Relaxed structures: Pbam PbZrO3(100) on I-42d CuAlTe2(110)

1 cell of PbZrO3(100) on 2 of CuAlTe2(110), with [001] along [1-10]; the film is strained by +3.9% and +1.3% in the plane and −1.7% along its normal. The learned potential PET-MAD placed the film on the substrate, for up to three pairs of terminations. DFT then relaxed up to 6 Å on each side of the interface, with the rest of the substrate held and the rest of the film rigid, and the same atoms of each slab alone.

The interface (18 Al, 18 Cu, 84 O, 28 Pb, 36 Te and 28 Zr atoms), relaxed in r2SCAN+rVV10:
212
Lattice="4.9333 6.9338 0 -9.7455 6.9338 0 0 0 53.76" pbc="T T F"
Te -0.092 2.566 6.847
Te -2.498 9.5 6.847
Te -4.996 6.087 7.189
Te 2.344 6.087 7.189
Cu -0.404 0.307 7.888
Cu -2.81 7.241 7.888
Al 1.873 3.648 7.98
Al -0.533 10.582 7.98
Cu -0.842 3.397 9.14
Cu -3.248 10.33 9.14
Te -3.499 2.682 9.378
Te -1.187 5.999 9.361
Al -6.095 7.007 9.352
Al 1.245 7.007 9.352
Te -5.905 9.616 9.378
Te -3.593 12.933 9.361
Te 0.058 2.599 11.44
Cu -4.847 3.472 11.422
Te -2.348 9.533 11.44
Cu -7.253 10.406 11.422
Te -4.896 6.05 11.511
Te 2.444 6.05 11.511
Al -2.417 6.899 11.483
Al -4.823 13.833 11.483
Al -1.203 3.467 13.599
Te -8.505 6.098 13.637
Te -1.166 6.098 13.637
Cu -6.076 6.934 13.599
Cu 1.264 6.934 13.599
Te -6.083 9.503 13.562
Te 1.257 9.503 13.562
Al -3.609 10.401 13.599
Cu 0 0 15.727
Al -4.873 3.467 15.727
Al 2.467 3.467 15.727
Te -4.836 6.098 15.689
Te 2.504 6.098 15.689
Cu -2.406 6.934 15.727
Te -0.007 2.569 15.765
Te -2.413 9.503 15.765
Te -1.21 6.036 17.816
Te -3.616 12.97 17.816
Te -3.633 2.631 17.892
Cu -1.203 3.467 17.854
Al -6.076 6.934 17.854
Al 1.264 6.934 17.854
Te -6.039 9.565 17.892
Cu -3.609 10.401 17.854
Te 0.048 2.637 19.937
Te -2.384 9.591 19.921
Te -4.872 6.035 20.016
Te 2.501 5.998 20.015
Al -9.726 6.95 19.976
Al -2.389 6.952 19.991
Cu -7.257 10.356 20.011
Cu 0.062 10.383 19.996
Te 1.278 9.281 21.977
Al -3.659 10.463 22.049
Al -1.263 3.4 22.103
Te -1.085 6.041 22.099
Cu -6.115 6.967 22.053
Te -8.546 6.174 22.207
Te -6.137 9.564 22.198
Cu 1.477 6.621 22.34
Al 1.924 4.228 23.481
Cu -0.49 0.387 23.716
Te -4.724 6.045 24.011
Al -4.767 3.458 24.072
Te -2.35 9.55 24.106
Cu -2.297 6.938 24.172
Te -0.134 2.834 24.407
Te 2.376 6.368 24.759
O -4.152 2.968 25.644
O -1.658 6.484 26.042
Zr -2.799 4.769 26.42
Zr -0.402 8.133 26.466
Pb -6.542 5.297 26.703
Pb -4.226 8.342 26.798
O -4.241 5.451 27.482
O -1.621 9.113 27.547
O -6.25 7.3 27.685
O -4.13 10.423 27.712
O -1.765 3.979 27.797
O 0.784 7.44 27.779
O 0.441 1.936 27.858
O 3.616 5.856 28.2
Pb -9.003 6.995 28.833
Pb -6.127 10.635 28.816
O -6.534 4.787 29.044
Zr -0.366 3.17 29.131
O -3.811 8.015 29.111
Zr 2.06 6.638 29.196
Zr -2.785 10.055 29.242
O 1.038 4.696 29.358
Zr -5.296 6.569 29.376
Pb -4.059 3.137 29.501
O -2 1.573 29.587
Pb -1.682 6.651 29.617
O -3.971 5.395 30.43
O -1.431 9.082 30.449
O -4.233 10.779 30.555
O 0.555 1.935 30.738
O -1.424 4.178 30.745
O 0.59 7.101 30.713
O -6.403 7.428 30.774
O 3.206 5.944 30.949
Pb 0.819 4.93 31.788
Pb -1.59 1.4 31.85
O -3.916 2.936 31.859
O -1.911 6.751 32.007
Zr -7.725 8.289 32.089
Zr -5.267 11.743 32.091
Zr -2.853 4.822 32.177
Zr -0.396 8.276 32.174
O -6.783 10.216 32.263
Pb -6.475 4.774 32.384
O -8.708 6.366 32.408
Pb -4.083 8.309 32.43
O -4.349 5.565 33.378
O -1.601 9.441 33.372
O -1.556 4.07 33.578
O 0.731 7.299 33.583
O -6.283 7.754 33.584
O -4.287 10.548 33.577
O 0.773 1.931 33.776
O 3.527 5.805 33.775
O -6.795 5.002 34.747
Pb -6.477 9.998 34.725
Pb -9.021 6.599 34.768
O -3.785 8.086 34.888
Zr -0.428 3.089 34.982
Zr 2.029 6.542 34.979
Zr -5.299 6.559 35.064
Zr -2.84 10.012 35.066
O 1.086 4.619 35.152
O -1.926 1.537 35.301
Pb -4.143 3.125 35.275
Pb -1.607 6.526 35.318
O -4.092 5.399 36.265
O -1.344 9.264 36.266
O -1.407 4.292 36.464
O 0.589 7.081 36.473
O -6.425 7.533 36.473
O -4.137 10.758 36.47
O 0.525 2.094 36.664
O 3.275 5.968 36.667
O -3.838 2.903 37.635
Pb 0.788 4.834 37.615
Pb -1.604 1.298 37.66
O -1.911 6.751 37.786
Zr -7.725 8.289 37.868
Zr -5.267 11.743 37.87
Zr -2.853 4.822 37.957
Zr -0.396 8.276 37.954
O -6.783 10.216 38.043
Pb -6.475 4.774 38.164
O -8.708 6.366 38.188
Pb -4.083 8.309 38.209
O -4.349 5.565 39.158
O -1.601 9.441 39.152
O -1.556 4.07 39.358
O 0.731 7.299 39.362
O -6.283 7.754 39.363
O -4.287 10.548 39.357
O 0.773 1.931 39.556
O 3.527 5.805 39.554
O -6.795 5.002 40.527
Pb -9.021 6.599 40.548
Pb -6.477 9.998 40.505
O -3.785 8.086 40.667
Zr -0.428 3.089 40.761
Zr 2.029 6.542 40.759
Zr -5.299 6.559 40.843
Zr -2.84 10.012 40.846
O 1.086 4.619 40.932
O -1.926 1.537 41.081
Pb -4.143 3.125 41.055
Pb -1.607 6.526 41.097
O -4.048 5.417 42.001
O -1.358 9.151 41.957
O -1.404 4.261 42.234
O 0.612 7.078 42.245
O -6.51 7.527 42.192
O 3.252 5.919 42.437
O -4.093 10.669 42.381
O 0.504 2.186 42.497
O -3.777 2.838 43.289
Pb 0.769 4.753 43.318
Pb -1.664 1.409 43.386
O -1.868 6.743 43.558
Zr -7.668 8.243 43.638
Zr -2.943 4.903 43.714
Zr -0.388 8.33 43.679
Zr -5.285 11.755 43.669
O -6.847 10.232 43.818
O -8.96 6.511 44.05
Pb -3.704 8.775 44.1
O -1.616 9.553 44.752
O -4.366 5.233 44.993
O -1.625 3.967 45.097
O 0.779 7.461 45.176
O -4.506 10.594 45.241
O -6.562 7.831 45.268
Pb -6.386 4.794 45.427
O 3.338 5.735 45.424
O 0.714 2.128 45.467
Pb -6.44 9.859 46.176
Pb -9.343 6.87 46.287
Zr -0.526 3.245 46.427
Zr 1.907 6.589 46.406
O -1.621 1.269 46.936
O 0.736 4.863 46.892

The strained slab of Pbam PbZrO3(100) alone (84 O, 28 Pb and 28 Zr atoms), relaxed in r2SCAN+rVV10:
140
Lattice="4.9333 6.9338 0 -9.7455 6.9338 0 0 0 34.56" pbc="T T F"
O -4.09 3.02 6.826
O -1.704 6.545 6.809
Zr -2.802 4.754 7.298
Zr -0.288 8.215 7.292
Pb -3.814 8.342 7.528
Pb -6.475 4.984 7.553
O -4.242 5.651 8.224
O -1.694 9.087 8.288
O -3.98 10.496 8.426
O -6.598 7.003 8.539
O 0.777 7.38 8.608
O 0.617 2.008 8.718
O -1.716 4.069 8.68
O 3.566 5.784 8.923
Pb -6.09 10.6 9.409
Pb -8.762 7.015 9.577
O -6.43 4.631 9.789
O -3.913 8.084 9.79
Zr -0.329 3.144 9.968
Zr 2.135 6.62 10.002
Zr -5.295 6.579 10.102
Zr -2.813 10.022 10.099
O 1.064 4.692 10.213
Pb -4.098 3.138 10.331
O -1.946 1.571 10.392
Pb -1.515 6.509 10.425
O -4.052 5.395 11.24
O -1.423 9.091 11.259
O -4.239 10.773 11.35
O -1.422 4.276 11.526
O 0.58 7.097 11.501
O -6.468 7.413 11.494
O 0.552 2.032 11.628
O 3.208 5.96 11.771
Pb 0.872 4.899 12.607
Pb -1.572 1.365 12.667
O -3.899 2.93 12.665
O -1.906 6.748 12.808
Zr -7.72 8.286 12.89
Zr -5.262 11.741 12.892
Zr -2.848 4.82 12.979
Zr -0.391 8.273 12.975
O -6.778 10.213 13.064
Pb -6.47 4.771 13.185
O -8.703 6.364 13.209
Pb -4.078 8.306 13.231
O -4.344 5.562 14.18
O -1.596 9.439 14.173
O -1.551 4.068 14.38
O 0.736 7.297 14.384
O -6.279 7.752 14.385
O -4.282 10.545 14.378
O 0.778 1.929 14.578
O 3.532 5.803 14.576
O -6.79 5 15.548
Pb -6.472 9.996 15.526
Pb -9.016 6.597 15.569
O -3.78 8.084 15.689
Zr -0.423 3.087 15.783
Zr 2.034 6.54 15.781
Zr -5.294 6.556 15.865
Zr -2.835 10.01 15.867
O 1.091 4.616 15.954
O -1.921 1.534 16.102
Pb -4.138 3.123 16.076
Pb -1.602 6.524 16.119
O -4.087 5.396 17.066
O -1.339 9.262 17.067
O -1.402 4.289 17.265
O 0.594 7.079 17.274
O -6.42 7.531 17.274
O -4.133 10.756 17.271
O 0.529 2.092 17.465
O 3.28 5.966 17.469
O -3.833 2.9 18.436
Pb 0.792 4.832 18.416
Pb -1.599 1.296 18.462
O -1.906 6.748 18.588
Zr -7.72 8.286 18.67
Zr -5.262 11.741 18.672
Zr -2.848 4.82 18.759
Zr -0.391 8.273 18.755
O -6.778 10.213 18.844
Pb -6.47 4.771 18.965
O -8.703 6.364 18.989
Pb -4.078 8.306 19.011
O -4.344 5.562 19.96
O -1.596 9.439 19.953
O -1.551 4.068 20.16
O 0.736 7.297 20.164
O -6.279 7.752 20.165
O -4.282 10.545 20.158
O 0.778 1.929 20.358
O 3.532 5.803 20.356
O -6.79 5 21.328
Pb -9.016 6.597 21.349
Pb -6.472 9.996 21.306
O -3.78 8.084 21.469
Zr -0.423 3.087 21.563
Zr 2.034 6.54 21.561
Zr -5.294 6.556 21.645
Zr -2.835 10.01 21.647
O 1.091 4.616 21.734
O -1.921 1.534 21.882
Pb -4.138 3.123 21.856
Pb -1.602 6.524 21.899
O -4.043 5.415 22.802
O -1.353 9.149 22.758
O -1.399 4.258 23.035
O 0.617 7.076 23.046
O -6.505 7.524 22.993
O 3.257 5.917 23.238
O -4.088 10.667 23.183
O 0.509 2.184 23.298
O -3.772 2.836 24.09
Pb 0.774 4.751 24.119
Pb -1.659 1.406 24.187
O -1.864 6.741 24.359
Zr -7.663 8.241 24.439
Zr -2.938 4.901 24.515
Zr -0.383 8.328 24.48
Zr -5.28 11.753 24.47
O -6.842 10.23 24.619
O -8.955 6.509 24.851
Pb -3.699 8.773 24.902
O -1.611 9.551 25.553
O -4.361 5.231 25.794
O -1.62 3.965 25.898
O 0.784 7.458 25.977
O -4.501 10.591 26.043
O -6.557 7.828 26.069
Pb -6.381 4.792 26.228
O 3.343 5.733 26.226
O 0.719 2.126 26.269
Pb -6.435 9.856 26.977
Pb -9.338 6.868 27.088
Zr -0.521 3.243 27.228
Zr 1.912 6.586 27.207
O -1.617 1.266 27.737
O 0.741 4.861 27.693

The interface (18 Al, 18 Cu, 84 O, 28 Pb, 36 Te and 28 Zr atoms), relaxed in r2SCAN+rVV10:
212
Lattice="4.9333 6.9338 0 -9.7455 6.9338 0 0 0 53.76" pbc="T T F"
Te -0.092 2.566 6.784
Te -2.498 9.5 6.784
Te -4.996 6.087 7.126
Te 2.344 6.087 7.126
Cu -0.404 0.307 7.825
Cu -2.81 7.241 7.825
Al 1.873 3.648 7.917
Al -0.533 10.582 7.917
Cu -0.842 3.397 9.077
Cu -3.248 10.33 9.077
Te -3.499 2.682 9.315
Te -1.187 5.999 9.298
Al -6.095 7.007 9.29
Al 1.245 7.007 9.29
Te -5.905 9.616 9.315
Te -3.593 12.933 9.298
Te 0.058 2.599 11.377
Cu -4.847 3.472 11.359
Te -4.896 6.05 11.448
Te 2.444 6.05 11.448
Al -2.417 6.899 11.42
Te -2.348 9.533 11.377
Cu -7.253 10.406 11.359
Al -4.823 13.833 11.42
Al -1.203 3.467 13.536
Cu -6.076 6.934 13.536
Cu 1.264 6.934 13.536
Te -6.083 9.503 13.498
Te 1.257 9.503 13.498
Al -3.609 10.401 13.536
Te -8.505 6.098 13.574
Te -1.166 6.098 13.574
Te -4.836 6.098 15.626
Te 2.504 6.098 15.626
Cu 0 0 15.664
Te -0.007 2.569 15.702
Al -4.873 3.467 15.664
Al 2.467 3.467 15.664
Cu -2.406 6.934 15.664
Te -2.413 9.503 15.702
Te -3.633 2.631 17.829
Cu -1.203 3.467 17.791
Te -1.21 6.036 17.753
Al -6.076 6.934 17.791
Al 1.264 6.934 17.791
Te -6.039 9.565 17.829
Cu -3.609 10.401 17.791
Te -3.616 12.97 17.753
Te 0.084 2.622 19.827
Te 2.523 5.995 19.919
Al -2.415 6.975 19.886
Te -2.423 9.602 19.9
Cu 0.014 10.413 19.895
Te -4.882 6.052 19.974
Al -9.689 6.927 19.962
Cu -7.215 10.34 20.001
Al -1.232 3.503 21.902
Cu 1.317 6.951 21.923
Te -1.101 6.129 21.993
Te 1.253 9.527 21.958
Te -6.149 9.353 22.128
Al -3.73 10.365 22.089
Te -8.496 6.074 22.186
Cu -5.939 6.649 22.3
Al -5.279 4.172 23.273
Cu -2.683 7.218 23.573
Te -0.174 2.669 24.112
Te 2.4 6.203 24.104
Cu -0.083 0.062 24.217
Al 2.314 3.623 24.163
Te -2.35 9.654 24.206
Te -4.76 6.289 24.57
O -6.992 10.155 25.82
O -9.398 6.744 26.197
Zr -8.293 8.501 26.624
Zr -5.79 12.089 26.594
Pb -7.025 5.034 26.846
Pb 0.126 5.19 26.87
O 0.329 2.592 27.741
O 2.635 5.837 27.748
O -7.055 7.659 27.836
O -4.586 11.129 27.782
O -1.769 4.65 28.012
O -5.144 5.477 28.047
O 0.004 7.144 28.013
O -1.902 10.035 28.026
Pb -4.88 3.489 29.126
Pb -1.896 6.611 29.196
O -2.262 1.655 29.287
Zr -3.457 10.219 29.325
Zr -1.056 3.302 29.371
O 0.557 4.872 29.445
Zr -5.805 6.886 29.352
Zr 1.512 6.91 29.377
O -4.353 8.358 29.487
O -7.529 5.384 29.63
Pb -9.58 6.863 29.638
Pb 2.393 3.561 29.667
O 0.37 2.236 30.548
O 2.98 5.911 30.551
O -2.067 4.364 30.824
O 0.178 7.514 30.828
O -1.982 9.75 30.84
O -4.898 5.66 30.856
O -6.803 7.871 30.91
O -4.698 10.833 30.904
Pb -7.136 5.1 31.902
O -9.334 6.681 31.973
Pb -4.785 8.668 32.013
O 2.393 3.559 32.112
Zr -3.421 5.097 32.194
Zr -0.962 8.552 32.197
Zr -8.294 8.564 32.283
Zr -5.837 12.018 32.28
O -2.478 7.024 32.369
Pb -2.17 1.582 32.49
O -4.403 3.175 32.514
Pb 0.222 5.117 32.535
O -0.045 2.373 33.484
O 2.703 6.25 33.478
O -1.979 4.563 33.689
O 0.018 7.356 33.683
O -6.997 7.813 33.684
O -4.71 11.042 33.688
O -4.668 5.673 33.882
O -1.914 9.547 33.88
Pb -2.173 6.807 34.831
O -2.491 1.81 34.853
Pb -4.717 3.408 34.874
O 0.519 4.895 34.993
Zr -5.869 6.832 35.087
Zr -3.412 10.285 35.085
Zr -0.994 3.367 35.169
Zr 1.465 6.821 35.172
O -4.355 8.361 35.258
O -7.367 5.279 35.407
Pb -9.584 6.867 35.381
Pb -7.048 10.269 35.423
O 0.213 2.208 36.371
O 2.961 6.073 36.372
O -2.121 4.342 36.579
O 0.167 7.567 36.576
O -6.848 8.034 36.57
O -4.852 10.824 36.579
O -4.917 5.837 36.77
O -2.166 9.711 36.773
O -9.279 6.645 37.74
Pb -4.653 8.577 37.72
Pb -7.045 5.04 37.766
O 2.393 3.559 37.892
Zr -3.421 5.097 37.974
Zr -0.962 8.552 37.976
O -2.478 7.024 38.149
Zr -8.294 8.564 38.063
Zr -5.837 12.018 38.06
Pb -2.17 1.582 38.27
O -4.403 3.175 38.294
Pb 0.222 5.117 38.315
O -0.045 2.373 39.264
O 2.703 6.25 39.258
O -1.979 4.563 39.469
O 0.018 7.356 39.463
O -6.997 7.813 39.464
O -4.71 11.042 39.468
O -4.668 5.673 39.662
O -1.914 9.547 39.66
O -2.491 1.81 40.633
Pb -2.173 6.807 40.611
Pb -4.717 3.408 40.654
O 0.519 4.895 40.773
Zr -0.994 3.367 40.949
Zr -5.869 6.832 40.867
Zr -3.412 10.285 40.865
Zr 1.465 6.821 40.952
O -4.355 8.361 41.038
O -7.367 5.279 41.187
Pb -9.584 6.867 41.16
Pb -7.048 10.269 41.203
O -6.987 8.041 42.247
O 0.046 2.195 42.292
O -2.105 4.415 42.32
O 2.917 6.22 42.288
O 0.11 7.524 42.321
O -4.914 10.942 42.255
O -4.929 5.992 42.586
O -2.307 9.674 42.583
O -9.144 6.546 43.424
Pb -7.095 5.083 43.522
Pb -4.387 8.382 43.473
O 2.398 3.553 43.672
O -4.542 3.269 43.8
Zr -3.476 4.993 43.773
O -2.552 7.074 43.816
Zr -8.255 8.602 43.793
Zr -0.887 8.633 43.771
Zr -5.864 11.964 43.787
Pb -0.044 5.295 43.998
Pb -2.027 1.488 44.093
O -1.954 4.766 45.135
O -0.178 7.268 45.134
O -0.04 1.831 45.161
O 3.225 6.426 45.158
O -7.147 7.657 45.296
O -4.61 11.24 45.305
O -4.61 5.915 45.422
O -2.135 9.402 45.417
Pb -2.15 6.787 46.199
Pb -9.631 6.883 46.371
Zr -5.88 6.819 46.498
Zr -3.409 10.295 46.498
O -4.612 8.553 46.948
O -7.219 5.186 46.995

The strained slab of Pbam PbZrO3(100) alone (84 O, 28 Pb and 28 Zr atoms), relaxed in r2SCAN+rVV10:
140
Lattice="4.9333 6.9338 0 -9.7455 6.9338 0 0 0 34.56" pbc="T T F"
O -9.424 6.778 6.856
O -7.066 10.323 6.875
Zr -8.305 8.545 7.341
Zr -5.841 12.01 7.342
Pb -7.04 5.047 7.533
Pb 0.191 5.131 7.634
O 0.197 2.55 8.421
O 2.632 5.976 8.42
O -7.119 7.636 8.571
O -4.565 11.224 8.572
O -1.766 4.658 8.718
O -5.194 5.51 8.698
O -0.001 7.135 8.716
O -1.931 10.091 8.7
Pb -4.898 3.532 9.843
Pb -1.892 6.617 9.894
O -2.321 1.699 10.045
Zr -1.067 3.296 10.076
O 0.585 4.852 10.051
Zr -5.817 6.903 10.056
Zr 1.516 6.925 10.074
Zr -3.452 10.226 10.057
O -4.37 8.378 10.184
Pb -9.568 6.854 10.299
Pb 2.409 3.551 10.364
O -7.525 5.402 10.361
O 0.381 2.256 11.244
O 2.972 5.9 11.243
O -2.046 4.397 11.533
O -4.881 5.65 11.52
O 0.154 7.49 11.533
O -1.959 9.755 11.52
O -6.791 7.87 11.629
O -4.683 10.833 11.63
Pb -7.157 5.139 12.621
O -9.325 6.682 12.678
Pb -4.791 8.675 12.742
O 2.392 3.567 12.813
Zr -3.422 5.105 12.895
Zr -0.963 8.559 12.897
Zr -8.295 8.572 12.984
Zr -5.838 12.026 12.981
O -2.479 7.032 13.07
Pb -2.171 1.59 13.191
O -4.404 3.183 13.215
Pb 0.221 5.125 13.236
O -0.046 2.381 14.185
O 2.702 6.258 14.179
O -1.98 4.571 14.39
O 0.017 7.364 14.384
O -6.998 7.82 14.385
O -4.711 11.049 14.389
O -4.668 5.681 14.583
O -1.915 9.555 14.581
Pb -2.173 6.815 15.532
O -2.492 1.818 15.553
Pb -4.718 3.416 15.575
O 0.519 4.902 15.694
Zr -5.87 6.839 15.788
Zr -3.413 10.293 15.786
Zr -0.995 3.375 15.87
Zr 1.464 6.829 15.873
O -4.356 8.369 15.959
O -7.368 5.287 16.108
Pb -9.584 6.875 16.082
Pb -7.049 10.277 16.124
O 0.212 2.215 17.072
O 2.96 6.081 17.073
O -2.121 4.35 17.28
O 0.166 7.575 17.277
O -6.849 8.042 17.271
O -4.853 10.831 17.28
O -4.917 5.845 17.471
O -2.167 9.718 17.474
O -9.28 6.653 18.441
Pb -4.654 8.585 18.421
Pb -7.046 5.048 18.467
O 2.392 3.567 18.593
Zr -3.422 5.105 18.675
Zr -0.963 8.559 18.677
O -2.479 7.032 18.85
Zr -8.295 8.572 18.764
Zr -5.838 12.026 18.761
Pb -2.171 1.59 18.971
O -4.404 3.183 18.995
Pb 0.221 5.125 19.016
O -0.046 2.381 19.965
O 2.702 6.258 19.959
O -1.98 4.571 20.17
O 0.017 7.364 20.164
O -6.998 7.82 20.165
O -4.711 11.049 20.169
O -4.668 5.681 20.363
O -1.915 9.555 20.361
O -2.492 1.818 21.333
Pb -2.173 6.815 21.312
Pb -4.718 3.416 21.355
O 0.519 4.902 21.474
Zr -5.87 6.839 21.568
Zr -3.413 10.293 21.566
Zr -0.995 3.375 21.65
Zr 1.464 6.829 21.653
O -4.356 8.369 21.739
O -7.368 5.287 21.887
Pb -9.584 6.875 21.861
Pb -7.049 10.277 21.904
O -6.988 8.049 22.948
O 0.045 2.203 22.993
O -2.105 4.423 23.021
O 2.916 6.227 22.989
O 0.109 7.532 23.021
O -4.915 10.95 22.956
O -4.93 6 23.287
O -2.308 9.681 23.284
O -9.144 6.554 24.125
Pb -7.096 5.091 24.222
Pb -4.388 8.389 24.174
O 2.397 3.561 24.372
O -4.543 3.277 24.501
Zr -3.477 5 24.474
O -2.553 7.082 24.517
Zr -8.256 8.61 24.494
Zr -0.888 8.641 24.471
Zr -5.865 11.972 24.488
Pb -0.045 5.302 24.699
Pb -2.028 1.495 24.794
O -1.954 4.774 25.836
O -0.179 7.276 25.834
O -0.041 1.838 25.862
O 3.224 6.434 25.859
O -7.148 7.665 25.997
O -4.611 11.248 26.006
O -4.611 5.923 26.123
O -2.136 9.409 26.118
Pb -2.151 6.795 26.899
Pb -9.632 6.891 27.072
Zr -5.881 6.827 27.199
Zr -3.41 10.303 27.198
O -4.613 8.561 27.649
O -7.22 5.194 27.696
